Relaxed structures: In0.75Al0.25As/In0.1875Al0.8125As0.5Sb0.5 on In0.75Al0.25As(001)

Each layer is strained to the substrate's lattice, and an alloy is one quasirandom cell.

A superlattice of the two layers (Al25As36In23Sb12), relaxed in r2SCAN:
96
Lattice="8.4584 0 0 0 8.4584 0 0 0 35.846" pbc="T T T"
In 4.2 8.391 0.639
In 0.004 4.243 0.727
Al 4.221 4.334 0.666
In 0.042 8.455 0.776
As 2.242 4.27 2.15
As 6.213 4.263 2.123
As 6.302 8.449 2.202
As 2.169 8.439 2.281
In 6.256 2.142 3.694
In 2.204 2.155 3.725
In 6.283 6.336 3.745
In 2.184 6.319 3.812
As 8.45 2.134 5.132
As 8.436 6.338 5.226
As 4.24 2.126 5.39
As 4.265 6.345 5.443
Al 4.249 0.027 6.741
In 8.43 0.039 6.716
Al 4.252 4.213 6.742
In 8.428 4.202 6.723
As 2.217 0.008 8.121
As 2.21 4.227 8.103
As 6.231 0.108 8.216
As 6.24 4.126 8.198
In 6.288 6.333 9.647
In 2.169 2.128 9.665
Al 6.289 2.132 9.655
In 2.174 6.334 9.657
As 8.352 2.118 11.016
As 8.455 6.346 11.109
As 4.339 2.208 11.178
As 4.237 6.254 11.279
In 8.42 0.027 12.613
Al 4.25 4.203 12.642
In 8.435 4.206 12.62
In 4.266 0.029 12.674
As 2.216 4.195 14.038
As 2.094 0.024 14.13
As 6.238 4.216 14.097
As 6.364 0.008 14.237
In 2.147 6.32 15.602
In 2.129 2.129 15.668
In 6.322 2.158 15.734
In 6.309 6.296 15.701
As 0.025 2.215 17.233
As 0.034 6.227 17.163
As 4.196 2.094 17.288
As 4.19 6.357 17.265
Al 0.106 4.249 18.611
Al 4.131 4.228 18.553
In 0.012 8.423 18.638
Al 4.202 8.452 18.631
As 2.152 4.248 20.025
Sb 6.314 4.234 20.04
As 2.221 8.44 20.104
As 6.222 8.435 20.065
Al 2.157 2.131 21.372
Al 2.221 6.329 21.445
Al 6.296 1.995 21.474
Al 6.206 6.443 21.516
Sb 0.027 2.14 22.934
Sb 8.455 6.305 22.9
As 4.199 6.377 22.959
Sb 4.191 2.079 23.056
Al 4.24 4.374 24.4
Al 8.422 4.239 24.518
Al 4.139 8.306 24.53
In 0.093 8.433 24.661
Sb 2.148 4.348 25.986
Sb 6.283 4.265 26.082
As 2.262 8.297 26.101
Sb 6.221 8.421 26.179
In 2.263 2.029 27.517
Al 6.18 2.139 27.664
Al 2.163 6.407 27.651
Al 6.325 6.318 27.76
As 0.052 6.304 28.995
Sb 8.417 2.17 29.07
As 4.204 6.359 29.104
As 4.275 2.095 29.205
Al 4.146 4.253 30.447
Al 0.135 4.374 30.508
Al 4.236 8.429 30.537
In 8.456 8.347 30.661
As 2.165 4.278 31.927
Sb 6.343 4.282 31.924
As 2.271 8.425 32.036
As 6.191 8.396 32.056
Al 2.161 2.145 33.266
Al 6.314 2.036 33.352
Al 2.269 6.324 33.397
Al 6.186 6.402 33.511
Sb 0.032 2.094 34.818
Sb 0.027 6.372 34.819
Sb 4.211 2.225 34.915
As 4.196 6.248 34.953
